Relaxed structures from a DFT study of Te on Se's site in free-standing monolayer 1T-ZrSe2

They can include metastable forms and reference structures, such as a clean host or a free molecule. Learned potentials proposed many of the starting structures, and made any amorphous part.

A slab (Se71TeZr36, charge -2), relaxed in r2SCAN+rVV10:
108
Lattice="22.7573 0 0 -11.3786 19.7084 0 0 0 19" pbc="T T F"
Se 9.484 1.091 7.745
Se 13.281 1.091 7.745
Se 11.382 4.374 7.729
Se 9.484 7.66 7.735
Se 13.284 7.66 7.735
Se -3.786 10.946 7.744
Se 0.004 10.941 7.735
Se 3.795 10.945 7.742
Se 7.589 10.948 7.728
Se 15.178 10.95 7.73
Se 11.384 10.95 7.736
Se -5.686 14.234 7.745
Se -1.894 14.231 7.739
Se 1.902 14.231 7.737
Se 5.694 14.235 7.742
Se -3.791 17.518 7.739
Se 0.004 17.519 7.74
Se 3.802 17.52 7.737
Se 1.883 1.102 7.837
Se 5.682 1.093 7.771
Se 17.085 1.091 7.77
Se 20.883 1.104 7.838
Se 0.005 4.356 7.837
Se 3.797 4.377 7.774
Se 7.585 4.375 7.752
Se 15.181 4.374 7.752
Se 18.97 4.377 7.774
Se 1.894 7.65 7.769
Se -1.885 7.651 7.768
Se 5.689 7.659 7.751
Se 17.077 7.66 7.752
Se 9.487 14.236 7.751
Se 13.279 14.238 7.753
Se -7.587 17.527 7.772
Se 7.597 17.529 7.77
Se 11.384 17.517 7.774
Zr 7.593 0 9.318
Zr 11.384 -0.002 9.31
Zr 15.175 0 9.319
Zr 5.697 3.285 9.344
Zr 9.485 3.284 9.311
Zr 13.279 3.283 9.31
Zr 17.069 3.285 9.341
Zr -3.79 6.568 9.34
Zr 3.797 6.575 9.342
Zr 7.591 6.568 9.308
Zr 11.383 6.566 9.3
Zr 15.174 6.569 9.307
Zr -5.686 9.85 9.31
Zr -1.895 9.852 9.317
Zr 1.901 9.854 9.314
Zr 5.697 9.852 9.307
Zr 9.488 9.85 9.301
Zr 13.28 9.853 9.3
Zr -7.583 13.136 9.313
Zr -3.789 13.136 9.309
Zr 0.005 13.137 9.303
Zr 3.799 13.135 9.305
Zr 7.593 13.136 9.308
Zr 11.381 13.136 9.309
Zr -5.686 16.418 9.318
Zr -1.893 16.422 9.307
Zr 1.901 16.421 9.304
Zr 5.692 16.42 9.316
Zr 9.48 16.421 9.341
Zr 13.278 16.415 9.344
Zr 1.934 3.299 9.383
Zr 20.841 3.296 9.382
Zr 0.003 6.574 9.36
Zr -7.57 19.699 9.358
Zr 7.584 19.706 9.362
Zr 11.387 19.67 9.382
Se 3.835 2.179 10.929
Se 7.608 2.182 10.902
Se 11.383 2.184 10.875
Se 15.159 2.184 10.901
Se 18.931 2.18 10.929
Se -1.904 5.509 10.928
Se 1.914 5.509 10.929
Se 5.711 5.482 10.896
Se 9.491 5.475 10.874
Se 13.277 5.475 10.873
Se 17.057 5.481 10.897
Se -3.794 8.773 10.9
Se 0.005 8.778 10.898
Se 3.803 8.773 10.899
Se 7.595 8.759 10.873
Se 11.384 8.756 10.877
Se 15.173 8.757 10.873
Se -5.682 12.043 10.875
Se -1.891 12.049 10.877
Se 1.902 12.048 10.874
Se 5.691 12.042 10.873
Se 9.487 12.037 10.874
Se 13.279 12.036 10.875
Se -7.569 15.314 10.903
Se -3.781 15.322 10.878
Se 0.007 15.325 10.881
Se 3.793 15.321 10.875
Se 7.579 15.313 10.9
Se 11.383 15.307 10.897
Se -9.452 18.582 10.929
Se -5.667 18.6 10.902
Se -1.885 18.606 10.878
Se 1.894 18.606 10.878
Se 5.675 18.6 10.9
Se 9.461 18.58 10.929
Te 0.004 2.188 11.272

A slab (Se71TeZr36, charge +1, net moment 1 μB), relaxed in HSE06:
108
Lattice="22.7534 0 0 -11.3767 19.705 0 0 0 19" pbc="T T F"
Se 20.89 1.022 7.696
Se 17.024 1.08 7.735
Se 0.07 4.391 7.75
Se 18.894 4.465 7.702
Se 13.235 1.098 7.815
Se 3.908 4.433 7.787
Se 15.105 4.441 7.833
Se 1.966 7.697 7.818
Se 16.937 7.771 7.832
Se 7.597 17.443 7.824
Se 11.401 17.383 7.827
Se 3.771 17.482 7.815
Se 1.88 1.127 7.868
Se 5.696 1.1 7.874
Se 9.467 1.1 7.878
Se 7.618 4.403 7.881
Se 11.36 4.421 7.882
Se -1.882 7.595 7.93
Se 5.797 7.729 7.857
Se 9.532 7.706 7.925
Se -0.005 10.926 7.901
Se 3.808 10.946 7.894
Se 7.638 10.973 7.928
Se -1.913 14.212 7.914
Se 1.885 14.205 7.886
Se 5.705 14.193 7.881
Se -7.599 17.49 7.948
Se -3.808 17.502 7.906
Se -0.025 17.497 7.872
Se 13.272 7.718 7.963
Se -3.819 10.942 7.966
Se 11.41 10.975 8.007
Se 15.16 10.971 8.01
Se -5.709 14.219 7.988
Se 9.52 14.214 7.957
Se 13.281 14.232 8.007
Zr 20.761 3.26 9.021
Zr 18.722 6.693 9.219
Zr 11.363 19.493 9.2
Zr 16.999 3.257 9.297
Zr 2.049 3.374 9.276
Zr 0.151 6.585 9.341
Zr 3.756 19.682 9.339
Zr 7.532 19.68 9.291
Zr 3.811 0.017 9.424
Zr 5.773 3.299 9.444
Zr 9.508 3.283 9.445
Zr 13.251 3.265 9.391
Zr 3.887 6.616 9.366
Zr 3.799 13.151 9.45
Zr 1.876 16.406 9.419
Zr 5.661 16.416 9.387
Zr -0.015 19.691 9.416
Zr 7.623 6.593 9.467
Zr 11.351 6.579 9.508
Zr 15.064 6.558 9.513
Zr -1.881 9.836 9.463
Zr 1.937 9.891 9.466
Zr 5.72 9.87 9.471
Zr 9.502 9.872 9.541
Zr -3.771 13.146 9.508
Zr -0.004 13.128 9.467
Zr 7.576 13.118 9.502
Zr -5.667 16.434 9.501
Zr -1.894 16.417 9.472
Zr 9.42 16.362 9.494
Zr -3.785 19.701 9.45
Zr -5.717 9.933 9.584
Zr 13.262 9.866 9.601
Zr -7.584 13.15 9.589
Zr 11.374 13.139 9.596
Zr -9.438 16.382 9.574
Se 18.976 2.206 10.758
Se 15.195 2.179 10.915
Se 17.139 5.444 10.899
Se 2.032 5.527 10.907
Se 5.695 18.642 10.91
Se 9.494 18.705 10.885
Se 3.757 2.237 10.953
Se 7.589 2.195 11.022
Se 11.392 2.177 10.988
Se 5.715 5.487 10.992
Se 9.489 5.456 11.042
Se -3.779 8.628 10.992
Se 0.018 8.669 10.982
Se 3.821 8.757 11
Se -1.878 11.998 11.045
Se 1.902 12.03 11.032
Se 5.678 12.058 11.043
Se 0.011 15.321 11.022
Se 3.791 15.342 10.987
Se 7.545 15.37 11.038
Se -1.89 18.62 11.018
Se 1.914 18.618 10.956
Se -9.583 18.731 10.973
Se -5.711 18.653 11.027
Se -1.449 4.964 11.083
Se 13.279 5.419 11.051
Se 11.364 8.74 11.119
Se 15.175 8.723 11.101
Se 7.579 8.755 11.054
Se -5.659 12.05 11.143
Se 9.455 12.053 11.117
Se -3.78 15.336 11.062
Se -7.572 15.371 11.134
Se 11.345 15.373 11.092
Se 13.274 12.055 11.155
Te -0.142 2.729 11.304

A slab (Se71TeZr36, net moment 2 μB), relaxed in HSE06:
108
Lattice="22.7534 0 0 -11.3767 19.705 0 0 0 19" pbc="T T F"
Se 20.884 1.015 7.702
Se 17.02 1.075 7.749
Se 18.889 4.463 7.71
Se 13.236 1.093 7.825
Se 0.066 4.387 7.756
Se 3.909 4.432 7.781
Se 15.104 4.437 7.836
Se 1.964 7.694 7.822
Se 16.936 7.766 7.831
Se 7.592 17.441 7.835
Se 11.394 17.39 7.835
Se 3.771 17.479 7.831
Se 1.877 1.122 7.868
Se 5.697 1.094 7.87
Se 9.469 1.097 7.88
Se 7.619 4.405 7.875
Se 11.36 4.418 7.882
Se -1.885 7.591 7.938
Se 5.793 7.729 7.861
Se 9.529 7.705 7.924
Se -0.005 10.922 7.908
Se 3.806 10.945 7.901
Se 7.633 10.973 7.933
Se -1.911 14.209 7.917
Se 1.884 14.203 7.898
Se 5.701 14.193 7.895
Se -7.601 17.49 7.939
Se -3.807 17.499 7.904
Se -0.023 17.494 7.876
Se 13.267 7.716 7.96
Se -3.818 10.94 7.961
Se 11.403 10.976 8
Se 15.155 10.969 8
Se -5.709 14.219 7.982
Se 9.511 14.216 7.962
Se 13.276 14.23 7.999
Zr 20.754 3.254 9.026
Zr 18.72 6.7 9.232
Zr 11.366 19.5 9.218
Zr 16.997 3.256 9.307
Zr 2.059 3.37 9.274
Zr 0.154 6.582 9.348
Zr 7.532 19.674 9.306
Zr 3.813 0.012 9.425
Zr 5.776 3.298 9.437
Zr 9.508 3.281 9.447
Zr 13.249 3.267 9.4
Zr 3.891 6.617 9.372
Zr 1.877 16.404 9.434
Zr 5.662 16.413 9.408
Zr -3.784 19.701 9.448
Zr -0.014 19.689 9.425
Zr 3.756 19.682 9.356
Zr 7.625 6.592 9.469
Zr 11.351 6.582 9.508
Zr 15.063 6.562 9.512
Zr -1.883 9.835 9.47
Zr 1.937 9.889 9.474
Zr 5.723 9.87 9.48
Zr 9.501 9.873 9.544
Zr -3.774 13.146 9.508
Zr -0.005 13.128 9.475
Zr 3.799 13.149 9.465
Zr 7.578 13.119 9.514
Zr -5.669 16.432 9.5
Zr -1.896 16.417 9.475
Zr 9.426 16.361 9.506
Zr -5.724 9.941 9.577
Zr 13.26 9.869 9.595
Zr 11.375 13.138 9.594
Zr -7.587 13.155 9.58
Zr -9.44 16.382 9.567
Se 18.976 2.208 10.771
Se 15.196 2.18 10.929
Se 17.135 5.448 10.906
Se 2.037 5.522 10.91
Se 5.697 18.643 10.929
Se 9.494 18.707 10.899
Se 3.764 2.238 10.955
Se 7.591 2.195 11.023
Se 11.392 2.18 10.999
Se 5.721 5.484 10.993
Se 9.492 5.458 11.044
Se -3.783 8.635 10.999
Se 0.017 8.665 10.994
Se 3.824 8.753 11.011
Se 1.902 12.027 11.045
Se 0.011 15.32 11.033
Se 3.791 15.341 11.008
Se -1.89 18.621 11.023
Se 1.912 18.619 10.97
Se -9.573 18.732 10.981
Se -5.707 18.654 11.027
Se -1.442 4.949 11.088
Se 13.281 5.425 11.055
Se 11.37 8.741 11.122
Se 15.176 8.73 11.103
Se 7.584 8.755 11.064
Se -1.88 11.999 11.051
Se -5.659 12.054 11.142
Se 5.68 12.057 11.055
Se 9.462 12.054 11.123
Se -3.781 15.337 11.067
Se -7.568 15.371 11.133
Se 7.552 15.367 11.054
Se 11.353 15.373 11.102
Se 13.279 12.059 11.151
Te -0.131 2.709 11.298

A slab (Se71TeZr36, charge +2), relaxed in rev-vdW-DF2:
108
Lattice="22.6628 0 0 -11.3314 19.6266 0 0 0 19" pbc="T T F"
Se 1.883 1.097 7.783
Se 5.672 1.096 7.768
Se 9.449 1.1 7.769
Se 13.223 1.1 7.768
Se 17 1.097 7.765
Se 20.791 1.099 7.784
Se 0.003 4.356 7.783
Se 3.808 4.38 7.771
Se 7.566 4.37 7.78
Se 11.335 4.372 7.781
Se 15.105 4.372 7.778
Se 18.866 4.38 7.771
Se -1.888 7.638 7.773
Se 1.896 7.636 7.772
Se 5.677 7.641 7.783
Se 9.45 7.638 7.788
Se 13.223 7.639 7.789
Se 16.994 7.643 7.784
Se -3.78 10.905 7.778
Se 0.004 10.907 7.767
Se 3.788 10.905 7.773
Se 7.564 10.903 7.785
Se 11.337 10.904 7.789
Se 15.11 10.904 7.788
Se -5.665 14.172 7.776
Se -1.887 14.175 7.768
Se 1.894 14.175 7.766
Se 5.675 14.172 7.771
Se 9.448 14.167 7.78
Se 13.226 14.167 7.782
Se -7.55 17.444 7.77
Se -3.773 17.447 7.764
Se 0.004 17.449 7.763
Se 3.782 17.448 7.761
Se 7.561 17.445 7.767
Se 11.337 17.422 7.772
Zr 7.565 -0.002 9.346
Zr 15.107 -0.001 9.345
Zr 1.925 3.291 9.317
Zr 20.747 3.296 9.327
Zr 1.894 9.825 9.35
Zr -1.881 16.358 9.349
Zr 1.89 16.356 9.347
Zr 5.665 16.356 9.347
Zr 11.335 19.593 9.332
Zr 11.337 0.003 9.351
Zr 18.879 -0.002 9.354
Zr 5.683 3.274 9.367
Zr 9.448 3.274 9.364
Zr 13.221 3.276 9.363
Zr 16.988 3.273 9.361
Zr 7.565 6.55 9.374
Zr 11.336 6.546 9.376
Zr -3.777 6.556 9.367
Zr 0.008 6.563 9.363
Zr 3.786 6.556 9.369
Zr 15.11 6.55 9.374
Zr -5.663 9.82 9.375
Zr -1.886 9.821 9.353
Zr 5.671 9.816 9.37
Zr 9.449 9.817 9.378
Zr 13.223 9.815 9.379
Zr -7.549 13.084 9.372
Zr -3.769 13.089 9.36
Zr 0.004 13.089 9.352
Zr 3.781 13.09 9.355
Zr 7.557 13.082 9.368
Zr 11.338 13.083 9.375
Zr 9.44 16.346 9.362
Zr -9.43 16.351 9.363
Zr -5.656 16.353 9.352
Zr -7.534 19.624 9.358
Se 3.788 2.178 10.938
Se 7.562 2.176 10.946
Se 11.337 2.178 10.945
Se 15.111 2.176 10.943
Se 18.88 2.177 10.936
Se -1.883 5.463 10.941
Se 1.892 5.462 10.94
Se 17.002 5.453 10.948
Se 0.006 8.732 10.943
Se -1.88 11.999 10.942
Se 1.892 11.999 10.939
Se -7.543 15.272 10.95
Se -3.769 15.272 10.94
Se 0.007 15.27 10.936
Se 3.78 15.272 10.936
Se 7.552 15.272 10.946
Se 11.335 15.27 10.948
Se -9.428 18.534 10.94
Se -5.655 18.538 10.939
Se -1.883 18.538 10.935
Se 1.895 18.538 10.934
Se 5.665 18.537 10.936
Se 9.436 18.534 10.938
Se 13.225 5.45 10.956
Se 5.671 5.454 10.95
Se 9.448 5.451 10.957
Se -3.765 8.729 10.953
Se 3.776 8.732 10.951
Se 7.557 8.727 10.96
Se 11.336 8.725 10.963
Se 15.115 8.726 10.961
Se -5.656 12.001 10.955
Se 5.665 12.001 10.95
Se 9.445 12 10.959
Se 13.226 12 10.96
Te 0.004 2.183 11.239

A slab (Se71TeZr36), relaxed in rev-vdW-DF2:
108
Lattice="22.6628 0 0 -11.3314 19.6266 0 0 0 19" pbc="T T F"
Se 9.445 1.09 7.742
Se 13.221 1.09 7.747
Se 7.559 4.361 7.744
Se 11.334 4.362 7.744
Se 5.666 7.636 7.746
Se 9.444 7.633 7.741
Se 13.221 7.632 7.743
Se -3.777 10.903 7.745
Se 0 10.904 7.747
Se 3.777 10.905 7.746
Se 7.554 10.904 7.744
Se 11.332 10.903 7.742
Se 15.109 10.902 7.744
Se -5.665 14.173 7.742
Se -1.887 14.174 7.744
Se 1.889 14.175 7.747
Se 5.665 14.176 7.748
Se 9.44 14.173 7.748
Se 13.222 14.172 7.745
Se -3.776 17.445 7.742
Se 0.002 17.445 7.745
Se 1.868 1.1 7.799
Se 5.661 1.089 7.75
Se 17.002 1.089 7.76
Se 20.791 1.102 7.804
Se -0.002 4.341 7.802
Se 3.785 4.367 7.763
Se 15.107 4.36 7.751
Se 18.877 4.366 7.771
Se -1.886 7.629 7.758
Se 1.884 7.63 7.755
Se 16.996 7.634 7.751
Se 3.778 17.446 7.75
Se 11.33 17.436 7.766
Se -7.556 17.451 7.751
Se 7.555 17.451 7.759
Zr 7.559 -0.001 9.324
Zr 11.332 0 9.327
Zr 15.106 -0.001 9.333
Zr 5.673 3.268 9.336
Zr 9.443 3.272 9.325
Zr 13.216 3.272 9.332
Zr 16.985 3.272 9.345
Zr 7.559 6.543 9.324
Zr 11.332 6.543 9.326
Zr 15.106 6.545 9.332
Zr -3.781 6.551 9.345
Zr 3.785 6.552 9.34
Zr -5.668 9.815 9.33
Zr -1.89 9.817 9.33
Zr 1.89 9.817 9.328
Zr 5.669 9.816 9.329
Zr 9.443 9.813 9.325
Zr 13.219 9.814 9.326
Zr -7.554 13.083 9.327
Zr -3.777 13.084 9.327
Zr 0 13.085 9.33
Zr 3.777 13.085 9.331
Zr 7.556 13.084 9.33
Zr 11.331 13.081 9.327
Zr -9.439 16.348 9.337
Zr -5.664 16.353 9.323
Zr -1.888 16.354 9.326
Zr 1.888 16.355 9.331
Zr 5.664 16.353 9.333
Zr 9.439 16.35 9.342
Zr 1.916 3.291 9.353
Zr 20.742 3.289 9.364
Zr 0.002 6.553 9.356
Zr -7.545 19.622 9.351
Zr 7.547 19.623 9.359
Zr 11.333 19.597 9.359
Se 3.809 2.175 10.93
Se 7.565 2.177 10.912
Se 11.33 2.18 10.911
Se 15.097 2.178 10.921
Se 18.856 2.175 10.938
Se -1.898 5.481 10.937
Se 1.9 5.479 10.933
Se 5.676 5.456 10.914
Se 9.444 5.452 10.909
Se 13.216 5.454 10.913
Se 16.987 5.458 10.922
Se -3.779 8.735 10.919
Se 0.001 8.737 10.922
Se 3.78 8.733 10.916
Se 7.558 8.723 10.909
Se 11.331 8.723 10.909
Se 15.106 8.726 10.913
Se -5.665 11.995 10.911
Se -1.889 11.997 10.912
Se 1.888 11.996 10.913
Se 5.665 11.993 10.913
Se 9.444 11.991 10.911
Se 13.221 11.991 10.91
Se -7.545 15.258 10.913
Se -3.776 15.265 10.909
Se -0.002 15.266 10.913
Se 3.774 15.263 10.915
Se 7.547 15.256 10.919
Se 11.334 15.254 10.917
Se -9.421 18.512 10.931
Se -5.653 18.528 10.916
Se -1.888 18.535 10.909
Se 1.885 18.535 10.914
Se 5.653 18.529 10.926
Se 9.424 18.511 10.936
Te 0.004 2.18 11.259
